Relaxed structures: Cmcm NiB(111) on P4/nmm AgLaOS(103)

4 cells of NiB(111) on 1 of AgLaOS(103), with [10-1] along [010]; the film is strained by −0.3% and −2.4% in the plane and +1.5% along its normal. The learned potential PET-MAD placed the film on the substrate, for up to three pairs of terminations. DFT then relaxed up to 6 Å on each side of the interface, with the rest of the substrate held and the rest of the film rigid, and the same atoms of each slab alone.

The interface (16 Ag, 48 B, 16 La, 48 Ni, 16 O and 16 S atoms), relaxed in r2SCAN+rVV10:
160
Lattice="4.0521 0 0 0 15.1309 0 0 0 44.8" pbc="T T F"
O 4.051 13.474 7.046
S 2.023 2.947 7.128
La 4.05 0.669 7.38
Ag 2.028 5.27 7.506
La 2.024 12.724 7.929
S 0 10.248 7.951
O 2.027 15.017 8.3
Ag 4.049 7.759 8.502
Ag 2.026 9.504 9.355
S 2.022 6.552 9.528
O 4.051 1.45 9.572
La 4.051 3.775 9.697
La 2.025 0.726 10.534
S 0.003 13.379 10.463
O 2.027 3.122 10.694
Ag 0 10.782 10.732
O 0 4.802 11.847
Ag 2.026 12.383 11.899
La 0 7.152 12.089
S 2.026 9.694 12.062
S 0 1.516 12.888
La 2.026 4.058 12.861
O 2.026 6.419 13.078
Ag 0 13.984 13.078
Ag 2.026 0.481 14.284
O 0 8.046 14.284
La 0 10.407 14.502
S 2.026 12.949 14.475
S 0 4.771 15.301
La 2.026 7.313 15.274
Ag 0 2.109 15.491
O 2.026 9.674 15.491
Ag 2.026 3.737 16.697
O 0 11.302 16.697
S 2.026 1.074 16.887
La 0 13.663 16.914
S 0 8.027 17.714
La 2.026 10.569 17.686
Ag 0 5.364 17.904
O 2.026 12.93 17.904
Ag 2.026 6.992 19.11
O 0 14.557 19.11
La 0 1.788 19.327
S 2.026 4.329 19.3
S 0.001 11.273 20.04
La 2.028 13.81 20.109
O 2.028 1.065 20.312
Ag 4.046 8.653 20.403
Ag 2.008 10.513 21.376
O 4.051 2.628 21.56
La 4.044 5.013 21.636
S 2.026 7.55 21.732
La 2.033 1.845 22.498
O 2.017 4.246 22.632
S 0.019 14.544 22.553
Ag 0.076 12.108 23.131
O 4.049 6.053 23.835
S 2.124 10.548 23.841
La 0.071 8.36 24.103
La 1.994 5.172 24.732
Ag 0.035 14.448 25.004
S 3.987 2.894 25.227
O 2.109 7.575 25.238
Ag 2.116 12.46 25.378
B 2.215 7.476 26.64
B 3.297 3.572 26.914
B 1.171 11.062 27.131
B 0.218 14.924 27.116
Ni 2.272 14.4 27.238
Ni 1.27 3.073 27.289
Ni 0.253 6.861 27.335
Ni 3.256 10.588 27.299
Ni 0.23 12.91 27.524
Ni 3.286 1.573 27.617
Ni 2.323 5.383 27.619
B 3.262 8.586 27.621
Ni 1.243 9.145 27.644
B 1.271 1.029 27.695
B 0.263 4.879 27.653
B 2.243 12.38 27.698
B 2.297 0.345 29.02
B 1.288 4.162 29.002
B 0.226 7.922 29.025
B 3.306 11.71 28.993
Ni 3.335 3.588 29.195
Ni 2.272 7.374 29.222
Ni 1.294 11.144 29.266
Ni 0.288 14.916 29.253
Ni 1.302 2.131 29.639
Ni 2.307 13.469 29.633
Ni 0.268 5.907 29.669
Ni 3.307 9.678 29.663
B 3.334 1.59 29.771
B 2.309 5.359 29.798
B 1.283 9.138 29.8
B 0.285 12.926 29.777
B 0.314 0.9 31.073
B 3.345 4.667 31.076
B 2.329 8.448 31.074
B 1.321 12.244 31.077
Ni 2.344 0.349 31.232
Ni 1.324 4.136 31.243
Ni 0.306 7.916 31.24
Ni 3.35 11.702 31.226
Ni 3.35 2.672 31.646
Ni 2.337 6.455 31.646
Ni 1.324 10.238 31.646
Ni 0.311 14.021 31.646
B 1.337 2.135 31.812
B 0.324 5.918 31.812
B 3.363 9.7 31.812
B 2.35 13.483 31.812
B 2.378 1.459 33.101
B 1.365 5.242 33.101
B 0.352 9.024 33.101
B 3.391 12.807 33.101
Ni 0.362 0.921 33.266
Ni 3.402 4.703 33.266
Ni 2.389 8.486 33.266
Ni 1.376 12.269 33.266
Ni 1.379 3.241 33.681
Ni 0.366 7.024 33.681
Ni 3.406 10.806 33.681
Ni 2.393 14.589 33.681
B 3.413 2.702 33.824
B 2.4 6.484 33.824
B 1.387 10.267 33.824
B 0.374 14.05 33.824
B 0.396 2.015 35.126
B 3.435 5.797 35.126
B 2.422 9.58 35.126
B 1.409 13.363 35.126
Ni 2.42 1.495 35.24
Ni 1.407 5.277 35.24
Ni 0.394 9.06 35.24
Ni 3.433 12.843 35.24
Ni 0.392 0.007 35.644
Ni 3.431 3.79 35.644
Ni 2.418 7.573 35.644
Ni 1.405 11.355 35.644
B 1.435 3.251 35.882
B 0.422 7.034 35.882
B 3.461 10.817 35.882
B 2.448 14.6 35.882
Ni 0.415 2.046 37.296
B 2.452 2.576 37.333
Ni 3.454 5.829 37.296
B 1.439 6.358 37.333
Ni 2.441 9.612 37.296
B 0.426 10.141 37.333
Ni 1.428 13.394 37.296
B 3.466 13.924 37.333
Ni 2.433 0.554 37.6
Ni 1.42 4.337 37.6
Ni 0.407 8.119 37.6
Ni 3.446 11.902 37.6
B 0.463 0.092 37.793
B 3.502 3.875 37.793
B 2.489 7.657 37.793
B 1.476 11.44 37.793

The slab of P4/nmm AgLaOS(103) alone (16 Ag, 16 La, 16 O and 16 S atoms), relaxed in r2SCAN+rVV10:
64
Lattice="4.0521 0 0 0 15.1309 0 0 0 32" pbc="T T F"
O 4.051 13.474 6.949
S 2.023 2.947 7.031
La 4.05 0.669 7.283
Ag 2.028 5.27 7.409
La 2.024 12.724 7.832
S 0 10.248 7.854
O 2.027 15.017 8.203
Ag 4.049 7.759 8.405
Ag 2.026 9.504 9.258
S 2.022 6.552 9.431
O 4.051 1.45 9.475
La 4.051 3.775 9.6
La 2.025 0.726 10.438
S 0.003 13.379 10.367
O 2.027 3.122 10.597
Ag 0 10.782 10.636
O 0 4.802 11.751
Ag 2.026 12.383 11.802
La 0 7.152 11.992
S 2.026 9.694 11.965
S 0 1.516 12.791
La 2.026 4.058 12.764
O 2.026 6.419 12.981
Ag 0 13.984 12.981
Ag 2.026 0.481 14.188
O 0 8.046 14.188
La 0 10.407 14.405
S 2.026 12.949 14.378
S 0 4.771 15.204
La 2.026 7.313 15.177
Ag 0 2.109 15.394
O 2.026 9.674 15.394
Ag 2.026 3.737 16.601
O 0 11.302 16.601
S 2.026 1.074 16.791
La 0 13.663 16.818
S 0 8.027 17.617
La 2.026 10.569 17.59
Ag 0 5.364 17.807
O 2.026 12.93 17.807
Ag 2.026 6.992 19.013
O 0 14.557 19.013
La 0 1.788 19.23
S 2.026 4.329 19.203
S 0 11.304 20.029
La 2.026 13.809 19.999
O 2.026 1.043 20.243
Ag 0 8.636 20.212
O 0 2.733 21.39
Ag 2.026 10.218 21.425
La 0 5.118 21.563
S 2.026 7.597 21.625
La 2.026 2.058 22.407
O 2.026 4.403 22.529
S 0 14.426 22.566
Ag 0 11.58 22.74
Ag 2.026 13.289 23.698
O 0 5.958 23.816
S 2.026 10.745 24.107
La 0 8.259 24.18
Ag 0 0.517 24.638
La 2.026 5.162 24.717
S 0 2.861 24.929
O 2.026 7.501 25.07

The strained slab of Cmcm NiB(111) alone (48 B and 48 Ni atoms), relaxed in r2SCAN+rVV10:
96
Lattice="4.0521 0 0 0 15.1309 0 0 0 24" pbc="T T F"
B 3.27 3.534 6.637
B 2.257 7.317 6.637
B 1.244 11.1 6.637
B 0.231 14.882 6.637
Ni 1.296 3.052 6.837
Ni 0.283 6.835 6.837
Ni 3.322 10.618 6.837
Ni 2.309 14.4 6.837
B 1.292 1.045 7.107
Ni 3.329 1.576 7.137
B 0.279 4.828 7.107
Ni 2.316 5.359 7.137
B 3.318 8.611 7.106
Ni 1.303 9.142 7.136
B 2.305 12.393 7.107
Ni 0.29 12.924 7.137
B 2.306 0.367 8.535
B 1.293 4.15 8.535
B 0.28 7.933 8.535
B 3.319 11.715 8.535
Ni 3.34 3.584 8.784
Ni 2.327 7.367 8.784
Ni 1.314 11.149 8.784
Ni 0.301 14.932 8.784
Ni 1.313 2.127 9.206
Ni 0.3 5.909 9.206
Ni 3.34 9.692 9.206
Ni 2.326 13.475 9.206
B 3.345 1.58 9.328
B 2.332 5.363 9.328
B 1.319 9.146 9.328
B 0.306 12.929 9.328
B 0.322 0.898 10.623
B 3.361 4.681 10.623
B 2.348 8.463 10.623
B 1.335 12.246 10.623
Ni 2.353 0.357 10.77
Ni 1.34 4.14 10.77
Ni 0.327 7.923 10.77
Ni 3.366 11.706 10.77
Ni 3.365 2.68 11.191
Ni 2.353 6.463 11.191
Ni 1.339 10.246 11.191
Ni 0.326 14.028 11.191
B 1.352 2.143 11.357
B 0.339 5.926 11.357
B 3.378 9.708 11.357
B 2.365 13.491 11.357
B 2.393 1.466 12.646
B 1.38 5.249 12.646
B 0.367 9.032 12.646
B 3.406 12.815 12.646
Ni 0.378 0.928 12.811
Ni 3.417 4.711 12.811
Ni 2.404 8.494 12.811
Ni 1.391 12.277 12.811
Ni 1.395 3.249 13.226
Ni 0.382 7.031 13.226
Ni 3.421 10.814 13.226
Ni 2.408 14.597 13.226
B 3.429 2.709 13.369
B 2.416 6.492 13.369
B 1.403 10.275 13.369
B 0.39 14.057 13.369
B 0.411 2.022 14.671
B 3.45 5.805 14.671
B 2.437 9.588 14.671
B 1.424 13.37 14.671
Ni 2.436 1.502 14.785
Ni 1.423 5.285 14.785
Ni 0.41 9.068 14.785
Ni 3.449 12.851 14.785
Ni 0.408 0.015 15.189
Ni 3.447 3.798 15.189
Ni 2.434 7.58 15.189
Ni 1.421 11.363 15.189
B 1.451 3.259 15.427
B 0.438 7.042 15.427
B 3.477 10.825 15.427
B 2.464 14.607 15.427
Ni 0.43 2.054 16.841
Ni 3.47 5.837 16.841
Ni 2.457 9.619 16.841
Ni 1.444 13.402 16.841
B 2.468 2.583 16.878
B 1.455 6.366 16.878
B 0.442 10.149 16.878
B 3.481 13.932 16.878
Ni 2.449 0.562 17.145
Ni 1.436 4.344 17.145
Ni 0.423 8.127 17.145
Ni 3.462 11.91 17.145
B 0.478 0.1 17.338
B 3.517 3.882 17.338
B 2.504 7.665 17.338
B 1.491 11.448 17.338

The interface (16 Ag, 48 B, 16 La, 48 Ni, 16 O and 16 S atoms), relaxed in r2SCAN+rVV10:
160
Lattice="4.0521 0 0 0 15.1309 0 0 0 44.8" pbc="T T F"
Ag 4.051 3.941 6.704
S 2.024 3 7.449
O 0 13.352 7.58
La 4.052 0.513 7.85
S 0.002 10.127 8.476
La 2.024 12.592 8.493
O 2.027 14.96 8.749
Ag 0.002 7.534 8.99
O 0 1.502 9.924
S 2.027 6.321 9.947
Ag 2.027 9.245 9.874
La 4.05 3.901 10.14
S 0.002 13.4 10.915
La 2.025 0.782 10.97
O 2.027 3.135 11.105
Ag 4.051 10.757 11.084
O 0.001 4.78 12.302
Ag 2.025 12.338 12.332
La 0 7.152 12.525
S 2.026 9.694 12.498
S 0 1.516 13.324
La 2.026 4.058 13.297
O 2.026 6.419 13.514
Ag 0 13.984 13.514
Ag 2.026 0.481 14.72
O 0 8.046 14.72
La 0 10.407 14.938
S 2.026 12.949 14.91
S 0 4.771 15.737
La 2.026 7.313 15.71
Ag 0 2.109 15.927
O 2.026 9.674 15.927
Ag 2.026 3.737 17.133
O 0 11.302 17.133
S 2.026 1.074 17.323
La 0 13.663 17.35
S 0 8.027 18.15
La 2.026 10.569 18.122
Ag 0 5.364 18.34
O 2.026 12.93 18.34
Ag 2.026 6.992 19.546
O 0 14.557 19.546
S 2.026 4.329 19.736
La 0 1.788 19.763
S 0.001 11.272 20.544
La 2.026 13.8 20.554
O 2.021 1.054 20.74
Ag 0.008 8.687 20.863
O 4.047 2.638 21.978
Ag 2.055 10.546 21.998
La 4.05 5.029 22.057
S 2.027 7.591 22.199
La 2.016 1.849 22.922
O 2.031 4.255 23.024
S 4.031 14.567 23.054
Ag 3.956 12.178 23.759
O 4.045 6.035 24.269
S 1.958 10.626 24.496
La 4.023 8.322 24.598
La 2.029 5.095 25.145
Ag 3.917 15.006 25.494
S 0.071 2.874 25.603
O 1.991 7.429 25.753
Ag 1.894 12.878 25.812
B 2.033 7.176 27.139
B 0.916 3.062 27.34
B 2.94 10.692 27.632
B 3.913 14.421 27.594
Ni 2.978 3.591 27.727
Ni 1.927 14.934 27.734
Ni 0.956 11.178 27.809
Ni 4.048 7.423 27.869
B 2.922 5.716 28.024
Ni 3.947 1.261 28.114
B 1.903 1.838 28.141
Ni 0.964 5.078 28.135
B 4.008 9.409 28.086
Ni 2.009 8.913 28.197
Ni 2.974 12.614 28.191
B 0.923 13.168 28.18
B 2.903 2.506 29.487
B 3.928 6.278 29.492
B 0.913 10.075 29.536
B 1.919 13.86 29.537
Ni 0.867 3.056 29.717
Ni 1.919 6.837 29.724
Ni 3.955 14.407 29.748
Ni 2.964 10.628 29.787
Ni 1.918 0.743 30.12
Ni 2.912 4.534 30.099
Ni 3.961 8.303 30.202
Ni 0.931 12.087 30.188
B 3.949 1.274 30.273
B 0.9 5.056 30.282
B 1.94 8.846 30.318
B 2.955 12.636 30.325
B 0.942 1.97 31.562
B 1.954 5.752 31.564
B 2.967 9.539 31.611
B 3.983 13.326 31.602
Ni 2.971 2.514 31.718
Ni 3.981 6.279 31.734
Ni 0.945 10.078 31.747
Ni 1.959 13.87 31.741
Ni 3.984 0.189 32.153
Ni 0.945 3.972 32.153
Ni 1.958 7.755 32.153
Ni 2.971 11.537 32.153
B 1.971 0.727 32.318
B 2.984 4.509 32.318
B 3.997 8.292 32.318
B 0.958 12.075 32.318
B 3.012 1.403 33.607
B 4.025 5.185 33.607
B 0.986 8.968 33.607
B 1.999 12.751 33.607
Ni 0.997 1.941 33.773
Ni 2.01 5.723 33.773
Ni 3.023 9.506 33.773
Ni 4.036 13.289 33.773
Ni 3.027 3.403 34.187
Ni 4.04 7.186 34.187
Ni 1.001 10.969 34.187
Ni 2.014 14.752 34.187
B 4.048 0.16 34.33
B 1.008 3.943 34.33
B 2.022 7.725 34.33
B 3.034 11.508 34.33
B 1.03 0.847 35.632
B 2.043 4.63 35.632
B 3.056 8.412 35.632
B 0.017 12.195 35.632
Ni 3.054 1.367 35.747
Ni 0.015 5.149 35.747
Ni 1.028 8.932 35.747
Ni 2.041 12.715 35.747
Ni 1.026 2.854 36.15
Ni 2.039 6.637 36.15
Ni 3.053 10.42 36.15
Ni 0.013 14.203 36.15
B 3.082 3.393 36.389
B 0.043 7.175 36.389
B 1.056 10.958 36.389
B 2.069 14.741 36.389
B 3.087 0.286 37.84
Ni 1.049 0.815 37.802
B 0.047 4.069 37.84
Ni 2.062 4.598 37.802
B 1.06 7.851 37.84
Ni 3.075 8.381 37.802
B 2.074 11.634 37.84
Ni 0.036 12.163 37.802
Ni 3.067 2.308 38.106
Ni 0.028 6.09 38.106
Ni 1.041 9.873 38.106
Ni 2.054 13.656 38.106
B 1.097 2.77 38.299
B 2.11 6.552 38.299
B 3.123 10.335 38.299
B 0.084 14.118 38.299

The slab of P4/nmm AgLaOS(103) alone (16 Ag, 16 La, 16 O and 16 S atoms), relaxed in r2SCAN+rVV10:
64
Lattice="4.0521 0 0 0 15.1309 0 0 0 32" pbc="T T F"
Ag 4.051 3.941 6.56
S 2.024 3 7.305
O 0 13.352 7.436
La 4.052 0.513 7.707
S 0.002 10.127 8.333
La 2.024 12.592 8.349
O 2.027 14.96 8.605
Ag 0.002 7.534 8.846
Ag 2.027 9.245 9.73
O 0 1.502 9.781
S 2.027 6.321 9.803
La 4.05 3.901 9.996
La 2.025 0.782 10.826
S 0.002 13.4 10.771
Ag 4.051 10.757 10.94
O 2.027 3.135 10.962
O 0.001 4.78 12.159
Ag 2.025 12.338 12.188
La 0 7.152 12.381
S 2.026 9.694 12.354
S 0 1.516 13.181
La 2.026 4.058 13.153
O 2.026 6.419 13.37
Ag 0 13.984 13.37
Ag 2.026 0.481 14.577
O 0 8.046 14.577
La 0 10.407 14.794
S 2.026 12.949 14.767
S 0 4.771 15.593
La 2.026 7.313 15.566
Ag 0 2.109 15.783
O 2.026 9.674 15.783
Ag 2.026 3.737 16.99
O 0 11.302 16.99
S 2.026 1.074 17.18
La 0 13.663 17.207
S 0 8.027 18.006
La 2.026 10.569 17.979
Ag 0 5.364 18.196
O 2.026 12.93 18.196
Ag 2.026 6.992 19.402
O 0 14.557 19.402
La 0 1.788 19.619
S 2.026 4.329 19.592
S 0 11.304 20.419
La 2.026 13.809 20.388
O 2.026 1.043 20.631
Ag 0 8.636 20.6
O 0 2.732 21.779
Ag 2.026 10.217 21.814
La 0 5.118 21.952
S 2.026 7.596 22.014
La 2.026 2.057 22.796
O 2.026 4.402 22.918
S 0 14.426 22.954
Ag 0.001 11.578 23.129
Ag 2.026 13.288 24.087
O 0 5.957 24.205
S 2.026 10.744 24.496
La 0 8.258 24.57
Ag 0.001 0.516 25.027
La 2.026 5.162 25.106
S 0.001 2.86 25.318
O 2.026 7.5 25.459
